Relaxed structures from a DFT study of Ti on Al's site in AlN (P63mc)

They can include metastable forms and reference structures, such as a clean host or a free molecule. Learned potentials proposed many of the starting structures, and made any amorphous part.

A periodic cell (Al149N150Ti, charge +1), relaxed in r2SCAN:
300
Lattice="15.5355 0 0 -7.7677 13.4541 0 0 0 14.9367" pbc="T T T"
Al 0.008 1.799 0.001
Al 3.106 1.796 0
Al 6.204 1.799 0.001
Al 9.289 1.824 0.008
Al 12.458 1.824 0.008
Al -1.55 4.492 0.001
Al 1.553 4.484 0
Al 4.658 4.484 0
Al 7.762 4.492 0.001
Al 10.873 4.493 0.002
Al -3.11 7.176 0
Al -0.005 7.168 0.001
Al 3.106 7.165 0.001
Al 6.216 7.168 0.001
Al 9.321 7.176 0
Al 1.541 9.825 0.008
Al 4.67 9.825 0.008
Al -4.662 9.865 0
Al -1.562 9.863 0.002
Al 7.773 9.863 0.002
Al -6.207 12.558 0.001
Al -3.117 12.558 0.001
Al -0.043 12.569 0.008
Al 6.254 12.569 0.008
N -0.002 1.794 1.9
N 3.106 1.794 1.9
N 6.214 1.794 1.9
N 9.319 1.795 1.899
N 12.428 1.795 1.899
N -1.554 4.485 1.9
N 1.552 4.485 1.9
N 4.659 4.485 1.9
N 7.766 4.485 1.9
N 10.873 4.484 1.901
N -3.108 7.175 1.9
N -0.001 7.175 1.9
N 3.106 7.177 1.9
N 6.213 7.175 1.9
N 9.32 7.175 1.9
N -4.662 9.867 1.9
N -1.554 9.867 1.901
N 1.552 9.865 1.899
N 4.659 9.865 1.899
N 7.766 9.867 1.901
N -6.215 12.558 1.9
N -3.109 12.558 1.9
N -0.002 12.558 1.899
N 3.106 12.557 1.887
N 6.214 12.558 1.899
Al 1.554 0.898 2.492
Al 4.657 0.898 2.492
Al 7.761 0.901 2.498
Al 10.873 0.928 2.504
Al 13.986 0.901 2.498
Al 0 3.589 2.492
Al 3.106 3.588 2.491
Al 6.211 3.589 2.492
Al 9.318 3.597 2.495
Al 12.429 3.597 2.495
Al -1.556 6.279 2.492
Al 1.552 6.277 2.492
Al 4.66 6.277 2.492
Al 7.767 6.279 2.492
Al 10.873 6.281 2.491
Al -3.11 8.969 2.491
Al -0.008 8.964 2.495
Al 3.106 8.963 2.498
Al 6.219 8.964 2.495
Al 9.322 8.968 2.491
Al 1.525 11.645 2.504
Al 4.686 11.645 2.504
Al -4.662 11.66 2.492
Al -1.563 11.658 2.495
Al 7.775 11.658 2.495
N 1.552 0.897 4.39
N 4.66 0.897 4.39
N 7.768 0.896 4.393
N 10.873 0.894 4.39
N 13.979 0.896 4.393
N -0.002 3.588 4.39
N 3.106 3.588 4.39
N 6.213 3.588 4.39
N 9.32 3.586 4.392
N 12.427 3.586 4.392
N -1.555 6.279 4.39
N 1.552 6.279 4.39
N 4.659 6.279 4.39
N 7.766 6.279 4.39
N 10.873 6.278 4.39
N -3.108 8.97 4.39
N 0 8.971 4.392
N 3.106 8.971 4.393
N 6.211 8.971 4.392
N 9.319 8.97 4.39
N -4.662 11.661 4.39
N -1.553 11.661 4.392
N 1.555 11.662 4.39
N 4.657 11.662 4.39
N 7.765 11.661 4.392
Al 0.001 1.795 4.982
Al 3.106 1.795 4.98
Al 6.21 1.795 4.982
Al 9.317 1.796 4.987
Al 12.43 1.796 4.987
Al -1.554 4.486 4.982
Al 1.553 4.485 4.98
Al 4.659 4.485 4.98
Al 7.765 4.486 4.981
Al 10.873 4.487 4.982
Al -3.109 7.176 4.98
Al -0.001 7.174 4.981
Al 3.106 7.173 4.982
Al 6.213 7.174 4.981
Al 9.32 7.176 4.98
Al -4.662 9.866 4.98
Al -1.556 9.866 4.982
Al 1.552 9.863 4.987
Al 4.66 9.863 4.987
Al 7.768 9.866 4.982
Al -6.214 12.558 4.982
Al -3.11 12.558 4.982
Al -0.004 12.559 4.987
Al 3.106 12.557 4.991
Al 6.216 12.559 4.987
N -0.002 1.794 6.881
N 3.106 1.794 6.88
N 6.213 1.794 6.881
N 9.321 1.793 6.885
N 12.425 1.793 6.885
N -1.555 4.484 6.88
N 1.552 4.485 6.879
N 4.659 4.485 6.879
N 7.766 4.485 6.88
N 10.873 4.485 6.881
N -3.108 7.176 6.88
N -0.001 7.176 6.88
N 3.106 7.176 6.881
N 6.213 7.176 6.88
N 9.32 7.176 6.88
N -4.662 9.867 6.88
N -1.555 9.867 6.881
N 1.552 9.868 6.885
N 4.659 9.869 6.885
N 7.766 9.867 6.881
N -6.216 12.557 6.88
N -3.108 12.557 6.88
N 0 12.557 6.885
N 3.106 12.557 6.888
N 6.211 12.557 6.885
Al 1.553 0.897 7.469
Al 4.658 0.897 7.469
Al 7.764 0.898 7.471
Al 10.873 0.898 7.477
Al 13.983 0.898 7.471
Al -0.001 3.589 7.469
Al 3.106 3.588 7.469
Al 6.212 3.589 7.469
Al 9.32 3.591 7.47
Al 12.427 3.591 7.47
Al -1.555 6.279 7.469
Al 1.552 6.278 7.469
Al 4.66 6.278 7.469
Al 7.767 6.279 7.469
Al 10.873 6.28 7.469
Al -3.109 8.969 7.469
Al -0.004 8.968 7.47
Al 3.106 8.967 7.471
Al 6.215 8.968 7.47
Al 9.321 8.969 7.469
Al -4.662 11.66 7.469
Al -1.557 11.659 7.47
Al 1.551 11.66 7.477
Al 4.66 11.66 7.477
Al 7.769 11.659 7.47
N 1.553 0.897 9.369
N 4.659 0.897 9.369
N 7.765 0.898 9.372
N 10.873 0.896 9.383
N 13.982 0.898 9.372
N -0.001 3.588 9.369
N 3.106 3.588 9.369
N 6.213 3.588 9.369
N 9.32 3.589 9.37
N 12.427 3.589 9.37
N -1.555 6.279 9.369
N 1.552 6.278 9.369
N 4.659 6.278 9.369
N 7.767 6.279 9.369
N 10.873 6.279 9.369
N -3.109 8.969 9.369
N -0.002 8.969 9.37
N 3.106 8.968 9.372
N 6.214 8.969 9.37
N 9.32 8.969 9.369
N -4.662 11.66 9.369
N -1.556 11.66 9.37
N 1.553 11.661 9.383
N 4.659 11.661 9.383
N 7.768 11.66 9.37
Al 0.002 1.796 9.957
Al 3.106 1.795 9.957
Al 6.209 1.796 9.957
Al 9.314 1.799 9.954
Al 12.433 1.799 9.954
Al -1.553 4.487 9.956
Al 1.553 4.484 9.957
Al 4.659 4.484 9.957
Al 7.765 4.487 9.956
Al 10.873 4.488 9.957
Al -3.109 7.176 9.957
Al -0.002 7.173 9.956
Al 3.106 7.171 9.957
Al 6.214 7.173 9.956
Al 9.32 7.176 9.957
Al -4.662 9.866 9.957
Al -1.557 9.865 9.957
Al 1.55 9.859 9.954
Al 4.661 9.859 9.954
Al 7.769 9.865 9.957
Al -6.213 12.558 9.956
Al -3.111 12.558 9.956
Al -0.009 12.56 9.954
Al 3.106 12.557 9.959
Al 6.22 12.56 9.954
N 0 1.795 11.859
N 3.106 1.795 11.858
N 6.211 1.795 11.859
N 9.315 1.798 11.859
N 12.431 1.798 11.859
N -1.553 4.486 11.857
N 1.553 4.485 11.858
N 4.659 4.485 11.858
N 7.765 4.486 11.857
N 10.873 4.485 11.858
N -3.108 7.176 11.858
N -0.001 7.174 11.857
N 3.106 7.174 11.859
N 6.213 7.174 11.857
N 9.32 7.176 11.858
N -4.662 9.867 11.858
N -1.555 9.866 11.858
N 1.551 9.861 11.859
N 4.66 9.861 11.859
N 7.767 9.866 11.858
N -6.214 12.558 11.857
N -3.11 12.558 11.857
N -0.007 12.559 11.859
N 3.106 12.557 11.888
N 6.218 12.559 11.859
Al 1.555 0.898 12.446
Al 4.657 0.898 12.446
Al 7.76 0.901 12.443
Al 10.873 0.918 12.406
Al 13.987 0.901 12.443
Al 0 3.59 12.446
Al 3.106 3.588 12.446
Al 6.211 3.59 12.446
Al 9.318 3.597 12.444
Al 12.429 3.597 12.444
Al -1.556 6.279 12.445
Al 1.551 6.276 12.446
Al 4.66 6.276 12.446
Al 7.767 6.279 12.445
Al 10.873 6.281 12.446
Al -3.111 8.968 12.446
Al -0.008 8.963 12.443
Al 3.106 8.962 12.443
Al 6.219 8.963 12.444
Al 9.322 8.968 12.446
Al 1.534 11.65 12.406
Al 4.678 11.65 12.406
Al -4.662 11.659 12.445
Al -1.564 11.658 12.444
Al 7.775 11.658 12.443
N 1.553 0.896 14.347
N 4.659 0.896 14.347
N 7.766 0.897 14.347
N 10.873 0.936 14.337
N 13.981 0.897 14.347
N -0.002 3.589 14.347
N 3.106 3.588 14.347
N 6.213 3.589 14.347
N 9.318 3.596 14.346
N 12.429 3.596 14.346
N -1.557 6.28 14.346
N 1.551 6.279 14.347
N 4.66 6.279 14.347
N 7.768 6.28 14.346
N 10.873 6.28 14.347
N -3.11 8.969 14.347
N -0.008 8.964 14.346
N 3.106 8.969 14.347
N 6.219 8.964 14.346
N 9.321 8.969 14.347
N 1.519 11.641 14.337
N 4.692 11.641 14.337
N -4.662 11.659 14.346
N -1.563 11.658 14.346
N 7.774 11.658 14.346
Ti 3.106 12.557 14.895

A periodic cell (Al149N150Ti, net moment 1 μB), relaxed in r2SCAN:
300
Lattice="15.5355 0 0 -7.7677 13.4541 0 0 0 14.9367" pbc="T T T"
Al -0.002 1.793 0
Al 3.107 1.797 0.004
Al 9.321 1.793 0
Al 12.427 1.793 0.001
Al -1.557 4.486 0.001
Al 1.555 4.484 0.005
Al 4.657 4.483 0.004
Al 7.768 4.486 -0.001
Al 10.874 4.485 0
Al -3.109 7.176 0.002
Al -0.003 7.177 0.001
Al 3.106 7.178 0
Al 6.215 7.176 -0.001
Al 9.321 7.176 0.001
Al -4.662 9.866 0.001
Al -1.555 9.867 0
Al 1.553 9.867 0.001
Al 4.66 9.867 0
Al 7.767 9.866 0
Al -6.215 12.556 -0.001
Al -3.108 12.556 -0.001
Al 0 12.557 0
Al 3.107 12.557 0.001
Al 6.213 12.557 0
N -0.003 1.793 1.898
N 3.107 1.798 1.911
N 6.218 1.792 1.895
N 9.322 1.793 1.9
N 12.428 1.793 1.901
N -1.557 4.486 1.9
N 1.556 4.483 1.913
N 4.657 4.482 1.911
N 7.77 4.486 1.897
N 10.874 4.485 1.9
N -3.109 7.176 1.902
N -0.003 7.177 1.9
N 3.106 7.178 1.898
N 6.216 7.177 1.898
N 9.321 7.176 1.901
N -4.661 9.866 1.901
N -1.555 9.866 1.9
N 1.553 9.867 1.901
N 4.66 9.867 1.9
N 7.768 9.866 1.899
N -6.214 12.555 1.898
N -3.107 12.554 1.897
N 0.001 12.556 1.9
N 3.107 12.557 1.901
N 6.213 12.557 1.9
Al 1.548 0.893 2.483
Al 4.667 0.893 2.482
Al 7.77 0.896 2.489
Al 10.875 0.896 2.49
Al 13.98 0.896 2.49
Al -0.007 3.586 2.485
Al 3.107 3.588 2.511
Al 6.221 3.584 2.482
Al 9.322 3.587 2.488
Al 12.426 3.587 2.489
Al -1.556 6.28 2.49
Al 1.552 6.285 2.485
Al 4.661 6.284 2.483
Al 7.768 6.278 2.489
Al 10.874 6.279 2.49
Al -3.108 8.97 2.49
Al -0.001 8.971 2.489
Al 3.107 8.971 2.49
Al 6.214 8.97 2.488
Al 9.321 8.969 2.49
Al -4.661 11.66 2.489
Al -1.553 11.659 2.488
Al 1.554 11.66 2.49
Al 4.66 11.66 2.49
Al 7.767 11.659 2.488
N 1.544 0.889 4.379
N 4.673 0.888 4.376
N 7.772 0.894 4.39
N 10.876 0.895 4.39
N 13.98 0.896 4.391
N -0.012 3.585 4.383
N 3.106 3.588 4.445
N 6.228 3.581 4.376
N 9.325 3.585 4.387
N 12.425 3.586 4.388
N -1.555 6.279 4.391
N 1.55 6.29 4.383
N 4.662 6.291 4.379
N 7.768 6.278 4.39
N 10.874 6.278 4.39
N -3.107 8.97 4.39
N -0.001 8.973 4.388
N 3.107 8.971 4.391
N 6.215 8.972 4.387
N 9.321 8.969 4.39
N -4.66 11.66 4.39
N -1.55 11.658 4.387
N 1.555 11.66 4.39
N 4.661 11.66 4.39
N 7.765 11.658 4.387
Al -0.001 1.793 4.978
Al 3.109 1.756 4.96
Al 6.218 1.791 4.977
Al 9.323 1.793 4.979
Al 12.427 1.793 4.98
Al -1.563 4.485 4.98
Al 1.522 4.503 4.96
Al 4.694 4.501 4.96
Al 7.775 4.483 4.979
Al 10.874 4.484 4.979
Al -3.11 7.177 4.98
Al -0.006 7.183 4.98
Al 3.107 7.177 4.978
Al 6.217 7.181 4.978
Al 9.321 7.176 4.98
Al -4.661 9.866 4.98
Al -1.554 9.867 4.979
Al 1.553 9.867 4.98
Al 4.661 9.867 4.979
Al 7.767 9.866 4.979
Al -6.217 12.551 4.978
Al -3.102 12.551 4.979
Al 0.002 12.555 4.979
Al 3.108 12.556 4.979
Al 6.214 12.556 4.979
N 3.124 1.67 6.84
N 4.776 4.531 6.84
N 0.004 1.795 6.881
N 6.22 1.79 6.88
N 9.325 1.792 6.88
N 12.429 1.793 6.881
N -1.582 4.488 6.879
N 7.795 4.485 6.878
N 10.874 4.486 6.879
N 1.436 4.552 6.858
N -3.112 7.178 6.88
N -0.017 7.198 6.879
N 3.108 7.172 6.881
N 6.227 7.192 6.877
N 9.323 7.177 6.879
N -4.662 9.864 6.879
N -1.555 9.866 6.879
N 1.554 9.866 6.881
N 4.661 9.867 6.88
N 7.768 9.866 6.879
N -6.223 12.538 6.877
N -3.094 12.533 6.878
N 0.004 12.554 6.88
N 3.108 12.556 6.88
N 6.214 12.556 6.88
Ti 3.076 3.605 7.353
Al 1.55 0.87 7.471
Al 4.68 0.864 7.476
Al 7.773 0.893 7.47
Al 10.876 0.894 7.47
Al 13.981 0.894 7.47
Al -0.047 3.587 7.479
Al 6.252 3.587 7.476
Al 9.331 3.585 7.472
Al 12.416 3.586 7.473
Al -1.562 6.283 7.47
Al 1.53 6.319 7.479
Al 4.682 6.295 7.471
Al 7.771 6.279 7.467
Al 10.873 6.279 7.469
Al -3.109 8.97 7.469
Al -0.005 8.98 7.473
Al 3.109 8.971 7.47
Al 6.218 8.976 7.471
Al 9.321 8.969 7.469
Al -4.659 11.656 7.467
Al -1.547 11.652 7.472
Al 1.557 11.66 7.47
Al 4.66 11.66 7.47
Al 7.764 11.654 7.471
N 1.55 0.893 9.368
N 4.661 0.896 9.373
N 7.768 0.897 9.371
N 10.875 0.896 9.37
N 13.981 0.897 9.37
N -0.012 3.59 9.375
N 3.092 3.596 9.42
N 6.215 3.587 9.373
N 9.321 3.587 9.372
N 12.423 3.587 9.373
N -1.557 6.28 9.371
N 1.546 6.288 9.375
N 4.662 6.283 9.368
N 7.767 6.278 9.369
N 10.873 6.278 9.37
N -3.108 8.971 9.37
N -0.002 8.974 9.373
N 3.106 8.97 9.37
N 6.214 8.971 9.371
N 9.32 8.97 9.369
N -4.661 11.661 9.369
N -1.553 11.66 9.372
N 1.554 11.66 9.37
N 4.66 11.66 9.37
N 7.766 11.659 9.371
Al -0.001 1.794 9.961
Al 3.1 1.797 9.957
Al 6.213 1.794 9.962
Al 9.321 1.793 9.96
Al 12.427 1.793 9.96
Al -1.562 4.487 9.965
Al 1.542 4.491 9.972
Al 4.654 4.489 9.957
Al 7.768 4.485 9.962
Al 10.872 4.485 9.962
Al -3.11 7.177 9.96
Al -0.007 7.181 9.965
Al 3.106 7.175 9.961
Al 6.215 7.177 9.961
Al 9.32 7.176 9.958
Al -4.662 9.867 9.958
Al -1.556 9.868 9.962
Al 1.553 9.867 9.96
Al 4.66 9.867 9.96
Al 7.767 9.866 9.961
Al -6.215 12.555 9.961
Al -3.108 12.557 9.962
Al 0 12.557 9.96
Al 3.107 12.557 9.96
Al 6.214 12.557 9.96
N -0.001 1.795 11.862
N 3.106 1.789 11.864
N 6.214 1.794 11.863
N 9.321 1.793 11.86
N 12.428 1.794 11.86
N -1.558 4.486 11.864
N 1.544 4.49 11.87
N 4.664 4.488 11.864
N 7.768 4.485 11.861
N 10.873 4.485 11.861
N -3.109 7.177 11.859
N -0.004 7.178 11.864
N 3.106 7.175 11.862
N 6.213 7.176 11.86
N 9.32 7.176 11.858
N -4.662 9.867 11.858
N -1.555 9.867 11.861
N 1.553 9.867 11.86
N 4.66 9.867 11.859
N 7.767 9.866 11.86
N -6.216 12.557 11.86
N -3.108 12.556 11.861
N 0 12.557 11.86
N 3.107 12.557 11.859
N 6.213 12.557 11.859
Al 7.768 0.897 12.448
Al 10.874 0.896 12.449
Al 13.981 0.897 12.448
Al 3.105 3.588 12.44
Al 9.32 3.587 12.449
Al 7.767 6.279 12.448
Al 10.873 6.279 12.449
Al -3.109 8.97 12.449
Al 3.106 8.97 12.448
Al 6.213 8.97 12.448
Al 9.321 8.97 12.448
Al -4.662 11.66 12.448
Al -1.554 11.661 12.449
Al 1.553 11.66 12.449
Al 4.66 11.66 12.448
Al 7.767 11.66 12.448
Al 1.554 0.897 12.451
Al 4.659 0.897 12.45
Al -0.004 3.589 12.454
Al 6.213 3.589 12.45
Al 12.425 3.587 12.45
Al -1.557 6.28 12.451
Al 1.55 6.281 12.454
Al 4.661 6.278 12.451
Al -0.001 8.972 12.45
N 7.769 0.896 14.347
N 10.875 0.896 14.348
N 13.98 0.896 14.348
N 3.106 3.588 14.348
N 9.321 3.587 14.348
N 12.427 3.587 14.349
N -1.556 6.28 14.35
N 7.768 6.279 14.347
N 10.874 6.279 14.349
N -3.108 8.97 14.349
N -0.001 8.971 14.349
N 3.106 8.971 14.348
N 6.213 8.97 14.348
N 9.321 8.969 14.348
N -4.662 11.659 14.347
N -1.553 11.66 14.348
N 1.554 11.66 14.348
N 4.66 11.66 14.348
N 7.766 11.66 14.348
N 1.553 0.897 14.353
N 4.659 0.897 14.352
N -0.002 3.588 14.355
N 6.213 3.588 14.352
N 1.552 6.279 14.355
N 4.66 6.278 14.353
Al 6.216 1.793 14.934

A periodic cell (Al149N150Ti, charge -1, net moment 2 μB), relaxed in r2SCAN:
300
Lattice="15.5355 0 0 -7.7677 13.4541 0 0 0 14.9367" pbc="T T T"
Al -0.001 1.795 0.004
Al 3.107 1.795 0.002
Al 6.213 1.793 0.002
Al 9.32 1.793 0.002
Al 12.426 1.795 0.002
Al -1.559 4.483 0.004
Al 1.557 4.483 0.004
Al 4.659 4.485 0.002
Al 7.766 4.485 0.001
Al 10.874 4.485 0.002
Al -0.001 7.13 0.004
Al -3.103 7.179 0.001
Al 3.101 7.179 0.001
Al 6.212 7.176 0.002
Al 9.32 7.176 0.002
Al -4.666 9.864 0.004
Al -1.594 9.889 0.004
Al 1.592 9.889 0.004
Al 4.663 9.864 0.004
Al 7.766 9.865 0.002
Al -6.215 12.557 0.004
Al -3.108 12.562 0.004
Al -0.001 12.552 0.001
Al 3.105 12.562 0.004
Al 6.212 12.557 0.004
N -0.001 6.947 1.849
N -1.752 9.98 1.849
N 1.749 9.981 1.849
N -0.001 1.789 1.902
N 3.105 1.794 1.901
N 6.214 1.799 1.903
N 9.319 1.799 1.903
N 12.427 1.794 1.901
N -1.577 4.445 1.9
N 1.574 4.445 1.9
N 4.664 4.483 1.903
N 7.766 4.485 1.902
N 10.869 4.483 1.903
N -3.11 7.175 1.904
N 3.107 7.175 1.904
N 6.216 7.173 1.903
N 9.316 7.173 1.903
N -4.707 9.868 1.9
N 4.705 9.868 1.9
N 7.766 9.867 1.901
N -6.22 12.56 1.902
N -3.132 12.596 1.9
N -0.001 12.559 1.904
N 3.129 12.596 1.9
N 6.217 12.56 1.902
Ti -0.001 8.969 2.258
Al 1.553 0.897 2.49
Al 4.654 0.91 2.495
Al 7.766 0.896 2.491
Al 10.878 0.91 2.495
Al 13.98 0.897 2.49
Al -0.001 3.587 2.487
Al 3.114 3.577 2.495
Al 6.215 3.589 2.492
Al 9.318 3.589 2.492
Al 12.418 3.577 2.495
Al -1.563 6.238 2.497
Al 1.56 6.238 2.497
Al 4.658 6.279 2.491
Al 7.766 6.276 2.492
Al 10.875 6.279 2.491
Al -3.147 8.983 2.497
Al 3.145 8.983 2.497
Al 6.226 8.967 2.495
Al 9.306 8.967 2.495
Al -4.663 11.661 2.487
Al -1.586 11.687 2.497
Al 1.583 11.688 2.497
Al 4.66 11.661 2.487
Al 7.766 11.66 2.49
N 1.553 0.897 4.392
N 4.658 0.902 4.397
N 7.766 0.9 4.393
N 10.875 0.902 4.397
N 13.98 0.897 4.392
N -0.001 3.585 4.392
N 3.11 3.584 4.397
N 6.214 3.589 4.393
N 9.319 3.589 4.393
N 12.423 3.584 4.397
N -1.563 6.268 4.397
N 1.56 6.268 4.397
N 4.662 6.277 4.393
N 7.766 6.277 4.393
N 10.871 6.277 4.393
N -3.122 8.969 4.397
N 3.119 8.969 4.397
N 6.218 8.968 4.397
N 9.315 8.968 4.397
N -4.664 11.662 4.392
N -1.561 11.673 4.397
N 1.558 11.673 4.397
N 4.661 11.662 4.392
N 7.766 11.66 4.392
N -0.001 8.97 4.476
Al -0.001 1.794 4.978
Al 3.105 1.794 4.984
Al 6.213 1.794 4.981
Al 9.319 1.794 4.981
Al 12.427 1.794 4.984
Al -1.555 4.484 4.982
Al 1.552 4.484 4.982
Al 4.66 4.485 4.981
Al 7.766 4.485 4.981
Al 10.873 4.485 4.981
Al -3.104 7.178 4.979
Al -0.001 7.191 4.963
Al 3.102 7.178 4.979
Al 6.212 7.175 4.981
Al 9.32 7.175 4.981
Al -4.663 9.867 4.982
Al -1.541 9.859 4.963
Al 1.539 9.859 4.963
Al 4.66 9.867 4.982
Al 7.766 9.867 4.984
Al -6.215 12.557 4.979
Al -3.109 12.558 4.982
Al -0.001 12.553 4.979
Al 3.107 12.558 4.982
Al 6.213 12.557 4.978
N -0.001 1.792 6.88
N 3.105 1.794 6.884
N 6.213 1.796 6.882
N 9.32 1.796 6.882
N 12.428 1.794 6.884
N -1.556 4.479 6.884
N 1.554 4.479 6.884
N 4.661 4.484 6.882
N 7.766 4.485 6.882
N 10.872 4.484 6.882
N -3.11 7.175 6.884
N -0.001 7.16 6.884
N 3.107 7.175 6.884
N 6.214 7.175 6.882
N 9.319 7.175 6.882
N -4.667 9.868 6.884
N -1.568 9.874 6.884
N 1.565 9.874 6.884
N 4.665 9.868 6.884
N 7.766 9.868 6.884
N -6.217 12.558 6.88
N -3.113 12.561 6.884
N -0.001 12.559 6.884
N 3.11 12.561 6.884
N 6.214 12.558 6.88
Al -0.001 8.97 7.432
Al 1.551 0.897 7.47
Al 4.659 0.898 7.47
Al 7.766 0.896 7.468
Al 10.874 0.898 7.47
Al 13.981 0.897 7.47
Al -0.001 3.587 7.469
Al 3.106 3.588 7.47
Al 6.213 3.588 7.47
Al 9.32 3.588 7.47
Al 12.427 3.588 7.47
Al -1.552 6.278 7.466
Al 1.549 6.278 7.466
Al 4.658 6.279 7.468
Al 7.766 6.279 7.47
Al 10.874 6.279 7.468
Al -3.107 8.973 7.466
Al 3.105 8.973 7.466
Al 6.213 8.969 7.47
Al 9.319 8.969 7.47
Al -4.663 11.661 7.469
Al -1.557 11.658 7.466
Al 1.554 11.658 7.466
Al 4.66 11.661 7.469
Al 7.766 11.661 7.47
N 1.552 0.897 9.37
N 4.659 0.899 9.369
N 7.766 0.9 9.367
N 10.873 0.899 9.369
N 13.981 0.897 9.37
N -0.001 3.585 9.368
N 3.107 3.587 9.369
N 6.213 3.588 9.37
N 9.319 3.588 9.37
N 12.425 3.587 9.369
N -1.555 6.277 9.37
N 1.553 6.277 9.37
N 4.662 6.277 9.367
N 7.766 6.278 9.37
N 10.871 6.277 9.367
N -3.11 8.97 9.37
N -0.001 8.97 9.353
N 3.107 8.97 9.37
N 6.214 8.969 9.369
N 9.319 8.969 9.369
N -4.664 11.662 9.368
N -1.556 11.662 9.37
N 1.553 11.662 9.37
N 4.661 11.662 9.368
N 7.766 11.661 9.37
Al -0.001 1.794 9.96
Al 3.106 1.794 9.958
Al 6.213 1.794 9.959
Al 9.319 1.794 9.959
Al 12.427 1.794 9.958
Al -1.554 4.485 9.955
Al 1.552 4.485 9.955
Al 4.659 4.485 9.959
Al 7.766 4.485 9.96
Al 10.873 4.485 9.959
Al -3.109 7.175 9.952
Al -0.001 7.183 9.954
Al 3.107 7.175 9.952
Al 6.212 7.175 9.959
Al 9.32 7.175 9.959
Al -4.662 9.867 9.955
Al -1.549 9.863 9.954
Al 1.546 9.863 9.954
Al 4.659 9.867 9.955
Al 7.766 9.866 9.958
Al -6.215 12.557 9.96
Al -3.109 12.557 9.955
Al -0.001 12.558 9.952
Al 3.106 12.557 9.955
Al 6.213 12.557 9.96
N -3.113 7.173 11.847
N 3.11 7.173 11.847
N -0.001 12.562 11.847
N -0.001 1.793 11.859
N 3.105 1.794 11.857
N 6.213 1.795 11.858
N 9.32 1.795 11.858
N 12.428 1.794 11.857
N -1.555 4.481 11.852
N 1.552 4.481 11.852
N 4.66 4.485 11.858
N 7.766 4.485 11.859
N 10.873 4.485 11.858
N -0.001 7.182 11.862
N 6.213 7.175 11.858
N 9.319 7.175 11.858
N -4.665 9.869 11.852
N -1.55 9.864 11.862
N 1.547 9.864 11.862
N 4.663 9.869 11.852
N 7.766 9.867 11.857
N -6.216 12.558 11.859
N -3.112 12.559 11.852
N 3.109 12.559 11.852
N 6.213 12.558 11.859
Al 1.552 0.897 12.45
Al 4.659 0.897 12.447
Al 7.766 0.896 12.449
Al 10.874 0.897 12.447
Al 13.98 0.897 12.45
Al -0.001 3.589 12.449
Al 3.105 3.588 12.447
Al 6.212 3.588 12.449
Al 9.32 3.588 12.449
Al 12.427 3.588 12.447
Al -1.559 6.278 12.439
Al 1.556 6.278 12.439
Al 4.658 6.279 12.449
Al 7.766 6.279 12.449
Al 10.875 6.279 12.449
Al -3.112 8.967 12.439
Al 3.109 8.966 12.439
Al 6.213 8.97 12.447
Al 9.32 8.97 12.447
Al -4.661 11.66 12.449
Al -1.554 11.665 12.439
Al 1.551 11.665 12.439
Al 4.658 11.66 12.449
Al 7.766 11.66 12.45
Al -0.001 8.97 12.484
N 1.552 0.897 14.349
N 4.659 0.902 14.344
N 7.766 0.9 14.349
N 10.874 0.902 14.344
N 13.98 0.897 14.349
N -0.001 3.588 14.348
N 3.11 3.585 14.344
N 6.214 3.588 14.348
N 9.319 3.588 14.348
N 12.423 3.585 14.344
N -1.57 6.267 14.326
N 1.567 6.267 14.326
N 4.661 6.278 14.349
N 7.766 6.278 14.348
N 10.871 6.278 14.349
N -3.126 8.962 14.326
N 3.123 8.962 14.326
N 6.217 8.968 14.344
N 9.315 8.968 14.344
N -4.662 11.661 14.348
N -1.557 11.679 14.326
N 1.554 11.679 14.326
N 4.659 11.661 14.348
N 7.766 11.66 14.349
N -0.001 8.97 14.412
